Relaxed structures from a DFT study of an O vacancy near the interface of Al2O3 on cation-terminated In0.5Ga0.5As(001)

They can include metastable forms and reference structures, such as a clean host or a free molecule. Learned potentials proposed many of the starting structures, and made any amorphous part.

A periodic cell (Al116As96Ga56H4In56O195), relaxed in HSE06:
523
Lattice="11.849 11.7451 0 -11.849 11.7451 0 0.4268 0.5867 31.418" pbc="T T T"
Ga -2.659 3.089 0.036
O 7.436 10.383 0.149
O -3.958 10.573 0.124
In 0.476 11.823 0.099
In -5.384 17.215 0.115
Ga 2.647 3.194 0.236
Ga -2.764 14.811 0.178
In -0.476 6.594 0.303
In 6.031 11.916 0.342
In 0.15 17.664 0.396
In -5.712 11.723 0.47
Ga 2.739 15.153 0.479
Ga 8.778 9.257 0.724
Ga -8.905 9.131 0.846
Ga 2.946 9.178 0.816
Ga -2.927 9.217 0.908
As 4.352 4.642 1.569
As 7.605 13.595 1.578
As 4.209 16.766 1.626
As -1.623 4.703 1.676
As 10.439 10.705 1.717
As -4.221 13.482 1.7
As -4.288 19.103 1.724
As -4.428 7.506 1.75
As 1.572 7.467 1.783
As -10.23 13.346 1.825
As 1.639 13.411 1.849
As -1.619 16.361 1.762
As -1.307 10.747 1.882
As 1.556 19.231 1.922
As -7.419 10.588 2.047
As 4.417 10.675 1.974
In 5.86 15.163 2.917
In 0.031 3.229 3.098
Ga 8.935 12.087 3.124
In -5.929 14.945 3.127
Ga -3.034 6.15 3.211
Ga 3.093 6.082 3.195
In 6.013 8.975 3.2
In -0.038 20.868 3.248
In 0.098 9.1 3.304
Ga -2.831 12.046 3.276
In 0.008 14.869 3.25
Ga -2.951 17.809 3.315
In -5.816 8.948 3.357
Ga -8.875 12.051 3.387
Ga 3.003 12.102 3.417
Ga 2.959 17.777 3.404
As -1.574 1.8 4.637
As -4.357 4.632 4.644
As 1.678 4.622 4.629
As 7.61 10.528 4.603
As -1.547 7.58 4.671
As 4.364 7.607 4.691
As -4.238 10.553 4.713
As -7.425 13.505 4.739
As 4.469 13.615 4.658
As -4.335 16.339 4.717
As -1.57 19.33 4.713
As -10.228 10.499 4.756
As 1.684 10.537 4.796
As -1.58 13.516 4.8
As 1.548 16.338 4.797
As 4.304 19.352 4.788
In 0.008 0.307 6.115
Ga -2.955 3.212 6.121
In 0.085 6.126 6.101
In 6.001 12.025 6.073
Ga 3.022 3.213 6.168
In -5.883 6.122 6.156
In 5.968 6.138 6.157
Ga -8.858 9.074 6.248
Ga -2.882 9.067 6.156
Ga 3.043 9.076 6.222
Ga 8.917 9.087 6.152
In -5.834 12.001 6.183
In 0.046 12.011 6.205
Ga 3.031 14.936 6.195
Ga -2.95 14.951 6.246
In 0.015 17.876 6.22
As 1.639 1.735 7.613
As -1.539 4.669 7.58
As 4.383 4.678 7.64
As -4.273 7.604 7.617
As 1.657 7.584 7.633
As 7.56 7.615 7.631
As 4.43 10.573 7.621
As 10.296 10.558 7.608
As 7.576 13.461 7.615
As -1.54 10.529 7.657
As -7.464 10.562 7.656
As -4.287 13.467 7.703
As 1.665 13.47 7.661
As -1.58 16.425 7.69
As 4.38 16.418 7.655
As 1.619 19.344 7.682
In 0.043 3.209 9.075
Ga -2.885 6.141 9.064
Ga 3.026 6.137 9.103
In -5.869 9.068 9.094
In 0.06 9.058 9.098
In 5.981 9.091 9.107
Ga -8.838 12.029 9.1
Ga -2.893 11.994 9.133
Ga 3.039 12.006 9.107
Ga 8.946 12.011 9.094
In 0.057 14.945 9.111
In 5.993 14.943 9.086
In -5.875 14.972 9.127
Ga -2.925 17.908 9.126
Ga 3.019 17.878 9.112
In 0.019 20.839 9.102
As -4.247 4.682 10.547
As 1.636 4.69 10.555
As -1.521 7.579 10.573
As 4.405 7.588 10.574
As -4.268 10.518 10.582
As 1.649 10.538 10.559
As 7.595 10.536 10.578
As -10.222 10.558 10.558
As -7.472 13.497 10.576
As -1.52 13.468 10.595
As 4.402 13.489 10.572
As 10.325 13.473 10.571
As -4.273 16.444 10.595
As 1.638 16.439 10.577
As 4.401 19.328 10.576
As -1.538 19.352 10.594
Ga -2.873 3.232 12.014
Ga 3.006 3.236 12.006
Ga -2.902 9.032 12.03
Ga 2.997 9.043 11.988
In -5.825 12.051 12.016
In 6.037 12.053 12.024
Ga -2.877 14.979 12.027
Ga 3.02 14.973 12.002
Ga 2.987 20.797 11.975
In 0.08 6.145 12.077
In 6.018 6.167 12.091
Ga 8.941 9.055 12.051
In 0.078 11.998 12.068
In 11.912 12.014 12.069
In 0.071 17.902 12.081
In 6.035 17.89 12.055
As -7.469 10.52 13.364
As 4.394 10.516 13.369
As 1.638 1.817 13.493
As -1.494 4.648 13.546
As 4.398 4.665 13.493
As -1.545 10.49 13.494
As 10.302 10.507 13.511
As -4.24 13.548 13.491
As 1.645 13.557 13.487
As 7.619 13.553 13.496
As 4.409 16.41 13.482
As -4.21 7.576 13.577
As 1.656 7.637 13.556
As -1.5 16.403 13.551
As -4.211 19.338 13.597
As 1.651 19.392 13.555
Ga -8.785 12.026 14.771
Ga 3.07 12.022 14.764
Ga 3.05 6.125 14.949
In -5.87 9.143 14.874
In 5.985 9.156 14.9
Ga -2.868 12.039 14.893
Ga 8.986 12.054 14.915
Ga 3.051 17.872 14.937
In -0.045 9.004 15.046
In -5.881 14.954 14.992
In 5.967 14.953 14.989
In 0.083 3.233 15.093
Ga -2.834 6.066 15.067
In 0.081 14.975 15.083
Ga -2.837 17.818 15.08
In -0.044 20.76 15.053
As -10.262 10.717 16.231
As 1.59 10.709 16.216
As -4.402 10.76 16.305
As 7.455 10.77 16.331
As -7.326 13.232 16.335
As 4.517 13.233 16.332
As 4.508 7.575 16.382
As 4.501 19.323 16.376
As 1.769 4.702 16.498
As -1.48 13.354 16.483
As 10.38 13.361 16.503
As -4.219 16.295 16.535
As 7.632 16.292 16.526
As 1.765 16.449 16.488
As -1.457 7.447 16.669
As -1.455 19.2 16.68
Ga 2.904 9.062 17.4
Ga 2.901 20.812 17.409
Ga -3.087 9.112 17.49
Ga 8.769 9.118 17.515
Ga -8.746 14.667 17.643
Ga 3.084 14.662 17.637
In -5.434 6.458 17.788
In 6.417 6.462 17.807
In 0.429 0.527 18.03
In 0.422 12.265 18
Ga -2.975 14.583 18
Ga 8.877 14.593 18.005
O 1.547 7.995 18.151
O 1.544 19.749 18.17
In 0.489 6.198 18.283
In -5.737 12.147 18.271
In 6.103 12.16 18.276
In 0.493 17.946 18.281
O -4.456 8.16 18.394
O 7.389 8.171 18.407
O 1.666 2.128 18.606
O 1.639 13.875 18.6
O -3.986 13.252 18.932
O 7.872 13.25 18.929
H -2.214 3.744 19.028
O -7.482 15.094 18.968
O 4.354 15.078 18.957
H -2.203 15.467 19.023
O -9 10.029 19.093
O 2.844 10.021 19.082
O -3.071 10.161 19.114
O 8.787 10.152 19.152
O 3.454 6.055 19.542
O 3.425 17.768 19.517
Al 1.389 8.98 19.58
O -7.459 12.459 19.605
O 4.372 12.454 19.598
Al 1.391 20.739 19.597
O -6.08 10.258 19.676
O 5.753 10.257 19.691
O 0.797 4.646 19.755
Al 4.634 4.85 19.809
Al -4.595 9.298 19.755
Al 7.244 9.31 19.767
O -0.301 9.352 19.835
O 0.762 16.386 19.757
Al 4.624 16.581 19.795
O -5.723 17.586 19.811
O 6.11 17.575 19.784
O -0.177 11.779 19.924
O -0.305 21.094 19.861
O 11.697 11.772 19.954
Al 1.22 2.981 20.08
Al -1.626 10.641 20.116
Al 10.24 10.65 20.141
Al -7.76 10.798 20.137
Al 4.068 10.796 20.134
Al 1.192 14.721 20.078
O -0.013 6.97 20.454
O -0.023 18.72 20.482
Al -7.421 14.004 20.585
Al 4.41 13.999 20.577
Al -3.787 13.237 20.748
Al 8.072 13.223 20.742
O -0.322 2.514 20.798
O -0.34 14.263 20.835
O 2.312 8.331 20.944
O 6.321 13.942 20.904
O -5.52 13.971 20.914
O 2.327 20.071 20.944
Al 3.174 6.841 21.021
Al 3.159 18.566 20.992
O 2.663 2.962 21.112
O -2.235 12.244 21.108
O 9.633 12.244 21.118
O 2.64 14.699 21.103
Al 0.536 5.535 21.233
O -4.602 8.21 21.194
O 7.256 8.221 21.208
Al 0.522 17.277 21.236
Al -5.59 6.71 21.348
Al -0.798 8.344 21.318
Al 6.256 6.726 21.373
O -2.212 9.533 21.395
O -7.027 15.793 21.4
O 4.811 15.768 21.382
Al -0.784 20.099 21.352
O 8.624 14.843 21.492
O -3.223 14.859 21.505
O -2.197 21.311 21.456
Al -0.384 12.589 21.593
Al 11.481 12.612 21.634
O -8.59 10.63 21.795
O 3.216 10.645 21.783
Al -1.49 3.296 21.916
O 7.407 11.922 21.905
O -4.446 11.957 21.936
Al -5.079 15.447 21.912
Al 6.763 15.427 21.905
O 2.189 5.686 21.997
O 4.624 6.983 22.025
Al -1.499 15.049 21.955
O 2.18 17.422 21.99
O 4.615 18.685 21.982
O -0.806 4.911 22.214
O 4.349 12.945 22.169
O -7.477 12.955 22.173
O -0.814 16.673 22.239
O 6.995 17.178 22.34
Al 2.179 9.277 22.44
O -10.532 12.674 22.379
O 1.276 12.702 22.375
Al 3.122 15.845 22.445
O -4.833 17.197 22.359
Al 3.147 4.123 22.453
O -1.894 7.388 22.461
Al -3.296 8.553 22.487
O 0.369 9.06 22.509
O -1.895 19.151 22.507
Al -3.305 20.303 22.498
O 0.415 20.794 22.52
Al 2.23 21.004 22.456
Al 6.039 12.834 22.568
Al -5.799 12.867 22.618
Al -2.826 11.515 22.813
Al 9.042 11.474 22.785
Al -8.907 12.117 22.812
Al 2.897 12.132 22.805
O 10.924 11.436 23.03
O -0.946 11.468 23.006
O -0.772 2.304 23.209
O -0.797 14.118 23.288
O 6.586 14.42 23.348
O -5.253 14.471 23.372
Al -1.478 6.029 23.471
Al -1.465 17.78 23.499
O 1.686 3.765 23.626
O 2.878 8.125 23.622
O 1.66 15.52 23.634
O 2.942 19.849 23.623
O 4.229 4.837 23.705
O -3.236 9.961 23.657
O 8.552 9.962 23.682
O 4.209 16.529 23.694
Al 1.125 2.073 23.773
Al 3.85 6.628 23.836
O -4.176 7.675 23.831
Al -0.029 10.236 23.786
Al 1.065 13.835 23.782
Al 3.88 18.328 23.78
O -4.218 19.427 23.847
Al 0.041 21.972 23.793
O 8.908 12.884 23.94
Al -4.444 5.964 24.01
O 1.8 10.386 24.014
O -2.952 12.923 23.977
Al -4.402 17.704 24.018
O 1.864 22.086 24.05
O -2.803 5.142 24.189
O 6.231 12.164 24.333
O -8.977 13.053 24.345
O 2.828 13.076 24.339
O -2.786 16.907 24.256
O -0.018 6.357 24.435
O -5.616 12.233 24.377
O -0.035 18.109 24.505
Al -4.457 13.544 24.616
Al 7.396 13.486 24.57
Al 1.257 5.111 24.755
Al 1.263 16.863 24.768
O 5.315 18.546 24.766
O 5.208 6.87 24.917
Al 10.39 13.407 24.865
Al -1.482 13.456 24.924
Al 2.381 9.05 25.044
Al -3.61 8.931 25.094
Al 8.199 8.923 25.085
Al 2.477 20.742 25.079
O 0.314 1.452 25.202
O -0.77 9.568 25.23
O 0.294 13.237 25.249
Al 5.108 16.506 25.247
O 6.886 16.534 25.217
O -0.752 21.272 25.199
O 2.696 5.94 25.309
Al -6.759 16.542 25.273
O -4.973 16.612 25.27
O 2.708 17.697 25.292
O -5.432 9.553 25.377
O -2.29 7.535 25.543
O 6.379 9.514 25.644
O -2.331 19.288 25.595
O -1.533 3.32 25.734
Al -3.23 4.095 25.653
Al -0.394 7.768 25.695
Al -0.354 19.529 25.738
Al -5.71 11.231 25.84
Al 6.045 11.249 25.816
O -1.551 15.134 25.836
Al -3.244 15.902 25.756
Al -6.384 8.169 25.911
Al -8.074 13.255 25.867
Al 3.7 13.322 25.86
O 7.889 14.216 26.045
O -7.173 14.859 25.951
O 4.659 14.86 25.968
Al 5.303 8.158 26.141
O -3.958 14.29 26.083
O 1.283 8.33 26.186
O 3.689 8.974 26.157
O 1.333 20.068 26.203
O 3.803 20.548 26.187
O 1.09 4.323 26.335
O 9.822 12.194 26.253
O -2.024 12.26 26.288
O 1.079 16.118 26.368
O -7.204 11.84 26.517
O 4.598 11.932 26.52
Al 10.423 10.501 26.633
O -3.18 9.696 26.675
O 8.72 9.697 26.671
Al -1.498 10.508 26.705
Al 0.815 1.083 26.816
Al 0.784 12.834 26.857
O 4.631 17.168 26.942
O 4.611 5.405 27.003
O -5.16 7.486 27.039
Al 2.692 16.925 27.05
O 0.342 22.934 26.982
Al -0.391 3.667 27.087
Al 2.681 5.132 27.057
Al -2.367 6.622 27.055
O -0.598 6.584 27.065
O 6.76 7.411 27.108
O 0.315 11.208 27.07
O -9.38 13.255 27.1
O 2.427 13.338 27.121
Al -0.368 15.448 27.138
Al -2.386 18.387 27.089
O -2.957 4.976 27.182
O 6.936 11.996 27.175
O -4.834 12.055 27.186
O -0.637 18.421 27.182
Al 8.496 12.872 27.329
O -3.036 16.8 27.323
Al -3.32 13.001 27.371
Al 2.636 8.22 27.531
Al 2.711 19.885 27.585
Al -6.932 15.402 27.724
Al 4.932 15.502 27.727
O -0.249 2.058 27.85
Al 7.798 8.697 27.804
O -0.23 13.859 27.911
O 2.073 6.545 28.03
Al -4.144 8.823 28.026
O 1.986 18.264 28.04
Al 5.764 6.262 28.14
O 4.516 7.894 28.093
Al 5.766 18.098 28.133
O -0.848 21.139 28.103
O 3.173 3.818 28.215
O -0.961 9.481 28.224
O 3.166 15.645 28.224
Al -6.364 12.096 28.343
Al 5.426 12.312 28.308
O -2.894 7.463 28.435
O -5.718 9.716 28.437
O -6.873 13.829 28.436
O 8.96 14.228 28.441
O -5.465 16.292 28.441
O 6.448 16.332 28.388
O 4.265 19.352 28.356
Al 0.373 6.227 28.472
O 4.938 13.97 28.519
O -2.927 14.387 28.537
O -2.858 19.32 28.497
Al 0.484 22.194 28.539
Al 0.413 10.457 28.633
Al 8.201 15.838 28.606
Al 0.353 18.011 28.554
O 2.053 21.302 28.649
O -0.007 4.502 28.672
O 2.028 9.578 28.657
Al -8.695 13.684 28.744
O -0.065 16.307 28.747
O 9.164 11.838 28.825
O -2.568 12.041 28.825
Al 3.099 13.818 28.758
Al -3.751 15.903 28.766
O 6.884 9.516 29.042
O -8.061 11.893 29.126
O 3.761 11.963 29.079
Al 10.488 13.098 29.15
Al -1.272 13.181 29.234
Al -6.559 8.548 29.44
Al -1.544 20.135 29.359
Al -1.8 8.474 29.463
Al 5.434 8.541 29.506
O -3.346 9.498 29.493
O -0.079 23.482 29.63
O -5.568 7.11 29.705
O -0.305 7.229 29.683
Al 3.116 10.52 29.708
O -0.05 11.813 29.725
O 6.496 12.039 29.733
O 6.06 6.918 29.818
Al -8.74 10.471 29.761
Al 7.954 10.9 29.789
Al -3.735 11.141 29.788
O -5.278 12.038 29.825
O 1.783 2.075 29.879
O 1.765 13.941 29.936
O -0.269 18.988 29.911
Al 0.666 3.457 29.975
O -3.059 4.62 30.141
Al 0.643 15.278 30.051
O -2.435 21.215 30.343
O -0.888 2.554 30.532
O 4.293 9.409 30.482
O -3.51 16.429 30.479
O -7.615 9.359 30.58
O -0.94 14.438 30.592
H -7.678 14.904 30.72
H 4.09 15.073 30.816
O 1.513 4.554 31.041
O 1.486 16.472 31.079
O -1.418 8.773 31.209
O -9.672 10.757 31.219
O 2.214 10.797 31.182
In -4.755 5.891 31.358
In -10.968 12.41 31.406
